Relaxed structures from a DFT study of SiCl3 adsorbed on Si-terminated TaSi2(10-12)

They can include metastable forms and reference structures, such as a clean host or a free molecule. Learned potentials proposed many of the starting structures, and made any amorphous part.

A slab (Cl3Si61Ta27), relaxed in rev-vdW-DF2 with the first 45 atoms held:
91
Lattice="14.3049 0 0 -4.6427 10.6756 0 0 0 25" pbc="T T F"
Si 10.787 1.638 6
Si 6.519 2.264 6.038
Si -0.298 5.197 6
Si 9.74 5.822 6.038
Si 2.923 8.755 6
Si -1.344 9.381 6.038
Si 13.721 0.529 6.488
Si 2.636 4.087 6.488
Si 5.857 7.646 6.488
Ta 8.317 0.564 6.88
Si 4.068 1.101 6.86
Ta 11.538 4.123 6.88
Si 7.289 4.66 6.86
Ta 0.454 7.681 6.88
Si 10.509 8.218 6.86
Ta 0.257 3.004 7.31
Ta 3.478 6.563 7.31
Ta 6.698 10.121 7.31
Ta 1.67 0.107 7.74
Ta 4.891 3.665 7.74
Ta 8.112 7.224 7.74
Si 9.069 3.049 7.759
Si -2.015 6.607 7.759
Si 1.205 10.166 7.759
Si 12.182 1.921 8.132
Si 1.098 5.48 8.132
Si 4.319 9.038 8.132
Si 6.761 2.045 8.581
Si 2.493 2.671 8.62
Si 9.981 5.604 8.581
Si 5.714 6.229 8.62
Si -1.103 9.162 8.581
Si 8.935 9.788 8.62
Si 9.695 0.936 9.069
Si -1.389 4.494 9.069
Si 1.831 8.053 9.069
Si 0.042 1.508 9.442
Si 3.263 5.067 9.442
Si 6.483 8.625 9.442
Ta 4.291 0.971 9.461
Ta 7.512 4.53 9.461
Ta 10.733 8.088 9.461
Ta 10.536 3.411 9.891
Ta -0.548 6.97 9.891
Ta 2.672 10.528 9.891
Ta 11.946 0.517 10.306
Si 5.055 3.441 10.334
Ta 0.862 4.08 10.298
Si 8.265 7.005 10.312
Ta 4.085 7.635 10.305
Si -2.821 10.558 10.31
Si 8.176 2.318 10.745
Si 11.396 5.889 10.689
Si 0.312 9.446 10.697
Si 2.686 2.454 11.215
Si 12.78 3.083 11.166
Si 5.919 5.994 11.231
Si 1.689 6.643 11.172
Si 4.906 10.212 11.189
Si 9.146 9.578 11.258
Si 5.673 1.359 11.714
Si 8.876 4.928 11.694
Si -2.222 8.48 11.717
Ta 0.289 1.411 12.021
Ta 3.492 4.97 12.015
Ta 6.724 8.529 12.023
Si 10.425 1.902 12.212
Si -0.676 5.476 12.202
Si 2.564 9.018 12.204
Ta 3.32 0.24 12.386
Ta 9.767 7.353 12.394
Ta 6.551 3.802 12.497
Ta 11.151 4.485 12.831
Ta 0.04 8.01 12.832
Ta 7.915 0.91 12.943
Si 1.131 3.814 12.94
Si 12.235 0.265 12.951
Si 4.365 7.337 12.955
Si 4.113 2.686 13.208
Si 7.351 6.27 13.209
Si -3.719 9.787 13.251
Si 0.955 10.343 13.533
Si 12.781 2.659 13.571
Si 8.958 3.357 13.559
Si 1.665 6.186 13.578
Si -2.217 6.87 13.618
Si 4.909 9.715 13.577
Si 6.469 3.452 15.093
Cl 7.438 1.457 15.567
Cl 4.664 3.195 16.191
Cl 7.536 4.643 16.457

A slab (Cl3Si61Ta27), relaxed in rev-vdW-DF2 with the first 45 atoms held:
91
Lattice="14.3049 0 0 -4.6427 10.6756 0 0 0 25" pbc="T T F"
Si 10.787 1.638 6
Si 6.519 2.264 6.038
Si -0.298 5.197 6
Si 9.74 5.822 6.038
Si 2.923 8.755 6
Si -1.344 9.381 6.038
Si 13.721 0.529 6.488
Si 2.636 4.087 6.488
Si 5.857 7.646 6.488
Ta 8.317 0.564 6.88
Si 4.068 1.101 6.86
Ta 11.538 4.123 6.88
Si 7.289 4.66 6.86
Ta 0.454 7.681 6.88
Si 10.509 8.218 6.86
Ta 0.257 3.004 7.31
Ta 3.478 6.563 7.31
Ta 6.698 10.121 7.31
Ta 1.67 0.107 7.74
Ta 4.891 3.665 7.74
Ta 8.112 7.224 7.74
Si 9.069 3.049 7.759
Si -2.015 6.607 7.759
Si 1.205 10.166 7.759
Si 12.182 1.921 8.132
Si 1.098 5.48 8.132
Si 4.319 9.038 8.132
Si 6.761 2.045 8.581
Si 2.493 2.671 8.62
Si 9.981 5.604 8.581
Si 5.714 6.229 8.62
Si -1.103 9.162 8.581
Si 8.935 9.788 8.62
Si 9.695 0.936 9.069
Si -1.389 4.494 9.069
Si 1.831 8.053 9.069
Si 0.042 1.508 9.442
Si 3.263 5.067 9.442
Si 6.483 8.625 9.442
Ta 4.291 0.971 9.461
Ta 7.512 4.53 9.461
Ta 10.733 8.088 9.461
Ta 10.536 3.411 9.891
Ta -0.548 6.97 9.891
Ta 2.672 10.528 9.891
Ta 11.952 0.516 10.304
Si 5.044 3.442 10.314
Ta 0.868 4.077 10.301
Si 8.267 7.003 10.31
Ta 4.084 7.631 10.301
Si -2.811 10.563 10.312
Si 8.177 2.324 10.698
Si 11.401 5.899 10.698
Si 0.314 9.442 10.697
Si 12.788 3.085 11.136
Si 5.923 6.018 11.249
Si 1.692 6.644 11.179
Si 4.912 10.194 11.177
Si 2.705 2.463 11.262
Si 9.141 9.579 11.261
Si 5.648 1.362 11.718
Si 8.88 4.929 11.711
Si -2.208 8.485 11.701
Ta 0.292 1.404 12.027
Ta 3.509 4.97 12.027
Ta 6.73 8.522 12.024
Si 10.409 1.907 12.206
Si -0.678 5.485 12.216
Si 2.539 9.039 12.212
Ta 3.329 0.234 12.387
Ta 6.549 3.795 12.387
Ta 9.771 7.356 12.38
Ta 7.913 0.902 12.839
Ta 0.046 8.035 12.844
Si 1.129 3.834 12.941
Ta 11.155 4.469 12.87
Si 4.355 7.374 12.944
Si 12.196 0.238 12.953
Si 4.151 2.664 13.247
Si 7.358 6.224 13.236
Si -3.703 9.778 13.24
Si 12.786 2.611 13.501
Si 8.853 3.282 13.561
Si 1.68 6.211 13.587
Si -2.214 6.886 13.619
Si 4.892 9.749 13.585
Si 1.001 10.432 13.624
Si 11.12 4.382 15.495
Cl 10.79 2.472 16.344
Cl -1.385 4.972 16.427
Cl 9.682 5.587 16.439

A slab (Cl3Si61Ta27), relaxed in rev-vdW-DF2 with the first 45 atoms held:
91
Lattice="14.3049 0 0 -4.6427 10.6756 0 0 0 25" pbc="T T F"
Si 10.787 1.638 6
Si 6.519 2.264 6.038
Si -0.298 5.197 6
Si 9.74 5.822 6.038
Si 2.923 8.755 6
Si -1.344 9.381 6.038
Si 13.721 0.529 6.488
Si 2.636 4.087 6.488
Si 5.857 7.646 6.488
Ta 8.317 0.564 6.88
Si 4.068 1.101 6.86
Ta 11.538 4.123 6.88
Si 7.289 4.66 6.86
Ta 0.454 7.681 6.88
Si 10.509 8.218 6.86
Ta 0.257 3.004 7.31
Ta 3.478 6.563 7.31
Ta 6.698 10.121 7.31
Ta 1.67 0.107 7.74
Ta 4.891 3.665 7.74
Ta 8.112 7.224 7.74
Si 9.069 3.049 7.759
Si -2.015 6.607 7.759
Si 1.205 10.166 7.759
Si 12.182 1.921 8.132
Si 1.098 5.48 8.132
Si 4.319 9.038 8.132
Si 6.761 2.045 8.581
Si 2.493 2.671 8.62
Si 9.981 5.604 8.581
Si 5.714 6.229 8.62
Si -1.103 9.162 8.581
Si 8.935 9.788 8.62
Si 9.695 0.936 9.069
Si -1.389 4.494 9.069
Si 1.831 8.053 9.069
Si 0.042 1.508 9.442
Si 3.263 5.067 9.442
Si 6.483 8.625 9.442
Ta 4.291 0.971 9.461
Ta 7.512 4.53 9.461
Ta 10.733 8.088 9.461
Ta 10.536 3.411 9.891
Ta -0.548 6.97 9.891
Ta 2.672 10.528 9.891
Ta 11.941 0.519 10.294
Si 5.044 3.442 10.311
Ta 0.869 4.067 10.306
Si 8.259 6.993 10.312
Ta 4.087 7.63 10.301
Si -2.791 10.57 10.336
Si 8.171 2.327 10.691
Si 11.399 5.887 10.7
Si 0.305 9.458 10.722
Si 12.772 3.079 11.175
Si 1.7 6.633 11.162
Si 9.119 9.556 11.18
Si 4.916 10.198 11.166
Si 2.707 2.439 11.267
Si 5.926 6.017 11.26
Si 5.635 1.367 11.707
Si 8.864 4.916 11.718
Si -2.217 8.505 11.734
Ta 0.266 1.398 12.021
Ta 3.513 4.959 12.026
Ta 6.725 8.524 12.022
Si 10.4 1.918 12.203
Si -0.667 5.452 12.196
Si 2.557 9.021 12.192
Ta 6.543 3.789 12.39
Ta 9.758 7.352 12.389
Ta 3.31 0.238 12.505
Ta 7.916 0.914 12.828
Ta 11.127 4.451 12.835
Si 12.215 0.246 12.932
Si 4.358 7.381 12.942
Ta 0.069 8.012 12.873
Si 1.122 3.78 12.957
Si 7.37 6.22 13.25
Si -3.895 9.794 13.206
Si 4.161 2.694 13.252
Si 1.679 6.148 13.547
Si -2.246 6.807 13.531
Si 12.729 2.61 13.584
Si 8.863 3.31 13.619
Si 4.915 9.774 13.57
Si 1.078 10.432 13.578
Cl -1.806 10.351 15.249
Si -0.451 8.571 15.346
Cl -1.555 7.324 16.639
Cl 1.023 9.282 16.666

A slab (Cl3Si61Ta27), relaxed in rev-vdW-DF2 with the first 45 atoms held:
91
Lattice="14.3049 0 0 -4.6427 10.6756 0 0 0 25" pbc="T T F"
Si 10.787 1.638 6
Si 6.519 2.264 6.038
Si -0.298 5.197 6
Si 9.74 5.822 6.038
Si 2.923 8.755 6
Si -1.344 9.381 6.038
Si 13.721 0.529 6.488
Si 2.636 4.087 6.488
Si 5.857 7.646 6.488
Ta 8.317 0.564 6.88
Si 4.068 1.101 6.86
Ta 11.538 4.123 6.88
Si 7.289 4.66 6.86
Ta 0.454 7.681 6.88
Si 10.509 8.218 6.86
Ta 0.257 3.004 7.31
Ta 3.478 6.563 7.31
Ta 6.698 10.121 7.31
Ta 1.67 0.107 7.74
Ta 4.891 3.665 7.74
Ta 8.112 7.224 7.74
Si 9.069 3.049 7.759
Si -2.015 6.607 7.759
Si 1.205 10.166 7.759
Si 12.182 1.921 8.132
Si 1.098 5.48 8.132
Si 4.319 9.038 8.132
Si 6.761 2.045 8.581
Si 2.493 2.671 8.62
Si 9.981 5.604 8.581
Si 5.714 6.229 8.62
Si -1.103 9.162 8.581
Si 8.935 9.788 8.62
Si 9.695 0.936 9.069
Si -1.389 4.494 9.069
Si 1.831 8.053 9.069
Si 0.042 1.508 9.442
Si 3.263 5.067 9.442
Si 6.483 8.625 9.442
Ta 4.291 0.971 9.461
Ta 7.512 4.53 9.461
Ta 10.733 8.088 9.461
Ta 10.536 3.411 9.891
Ta -0.548 6.97 9.891
Ta 2.672 10.528 9.891
Ta 11.947 0.514 10.301
Si 5.053 3.446 10.312
Ta 0.867 4.075 10.304
Si 8.265 7 10.314
Ta 4.088 7.635 10.301
Si -2.817 10.561 10.31
Si 8.177 2.325 10.696
Si 11.398 5.883 10.698
Si 0.317 9.458 10.698
Si 1.704 6.643 11.136
Si 12.775 3.077 11.177
Si 9.144 9.576 11.249
Si 4.913 10.202 11.179
Si 2.699 2.462 11.261
Si 5.926 6.021 11.262
Si 5.655 1.369 11.701
Si 8.869 4.92 11.718
Si -2.204 8.487 11.711
Ta 0.288 1.405 12.024
Ta 3.513 4.963 12.027
Ta 6.729 8.528 12.027
Si 10.403 1.923 12.212
Si -0.676 5.466 12.206
Si 2.543 9.043 12.216
Ta 3.329 0.239 12.38
Ta 6.549 3.792 12.387
Ta 9.77 7.353 12.387
Ta 7.91 0.918 12.843
Ta 11.134 4.461 12.839
Si 12.218 0.257 12.944
Si 4.349 7.392 12.941
Ta 0.071 8.028 12.87
Si 1.112 3.796 12.953
Si 4.16 2.661 13.24
Si 7.372 6.223 13.247
Si -3.725 9.782 13.236
Si 1.7 6.169 13.501
Si 12.755 2.632 13.585
Si 8.865 3.315 13.624
Si -2.231 6.841 13.562
Si 4.901 9.77 13.586
Si 1.007 10.445 13.618
Si 0.043 7.946 15.496
Cl -0.296 6.039 16.348
Cl 1.849 8.527 16.421
Cl -1.385 9.161 16.442

A slab (Cl3Si61Ta27), relaxed in rev-vdW-DF2 with the first 45 atoms held:
91
Lattice="14.3049 0 0 -4.6427 10.6756 0 0 0 25" pbc="T T F"
Si 10.787 1.638 6
Si 6.519 2.264 6.038
Si -0.298 5.197 6
Si 9.74 5.822 6.038
Si 2.923 8.755 6
Si -1.344 9.381 6.038
Si 13.721 0.529 6.488
Si 2.636 4.087 6.488
Si 5.857 7.646 6.488
Ta 8.317 0.564 6.88
Si 4.068 1.101 6.86
Ta 11.538 4.123 6.88
Si 7.289 4.66 6.86
Ta 0.454 7.681 6.88
Si 10.509 8.218 6.86
Ta 0.257 3.004 7.31
Ta 3.478 6.563 7.31
Ta 6.698 10.121 7.31
Ta 1.67 0.107 7.74
Ta 4.891 3.665 7.74
Ta 8.112 7.224 7.74
Si 9.069 3.049 7.759
Si -2.015 6.607 7.759
Si 1.205 10.166 7.759
Si 12.182 1.921 8.132
Si 1.098 5.48 8.132
Si 4.319 9.038 8.132
Si 6.761 2.045 8.581
Si 2.493 2.671 8.62
Si 9.981 5.604 8.581
Si 5.714 6.229 8.62
Si -1.103 9.162 8.581
Si 8.935 9.788 8.62
Si 9.695 0.936 9.069
Si -1.389 4.494 9.069
Si 1.831 8.053 9.069
Si 0.042 1.508 9.442
Si 3.263 5.067 9.442
Si 6.483 8.625 9.442
Ta 4.291 0.971 9.461
Ta 7.512 4.53 9.461
Ta 10.733 8.088 9.461
Ta 10.536 3.411 9.891
Ta -0.548 6.97 9.891
Ta 2.672 10.528 9.891
Ta 11.95 0.52 10.296
Si 5.048 3.447 10.31
Ta 0.864 4.073 10.298
Si 8.261 6.998 10.325
Ta 4.084 7.637 10.301
Si -2.807 10.564 10.318
Si 8.18 2.324 10.695
Si 11.4 5.881 10.699
Si 0.319 9.439 10.695
Si 12.769 3.086 11.166
Si 5.912 6.008 11.235
Si 1.694 6.646 11.173
Si 4.907 10.207 11.174
Si 2.707 2.461 11.251
Si 9.092 9.556 11.275
Si 5.658 1.368 11.708
Si 8.876 4.912 11.707
Si -2.202 8.443 11.725
Ta 0.28 1.432 12.003
Ta 3.506 4.967 12.022
Ta 6.703 8.528 12.02
Si 10.401 1.922 12.209
Si -0.665 5.472 12.193
Si 2.546 9.043 12.209
Ta 3.348 0.233 12.372
Ta 6.549 3.789 12.388
Ta 9.764 7.329 12.447
Ta 7.913 0.922 12.843
Ta 11.135 4.467 12.842
Ta 0.053 8.031 12.844
Si 12.193 0.268 12.937
Si 1.134 3.826 12.943
Si 4.345 7.389 12.947
Si 4.147 2.668 13.241
Si 7.364 6.205 13.226
Si -3.658 9.887 13.193
Si 12.794 2.665 13.574
Si 8.871 3.309 13.62
Si 1.686 6.2 13.577
Si -2.168 6.829 13.618
Si 4.896 9.77 13.58
Si 1.01 10.433 13.611
Si 9.32 7.749 14.976
Cl -3.853 9.777 15.499
Cl 7.509 8.375 15.861
Cl 10.127 6.585 16.511
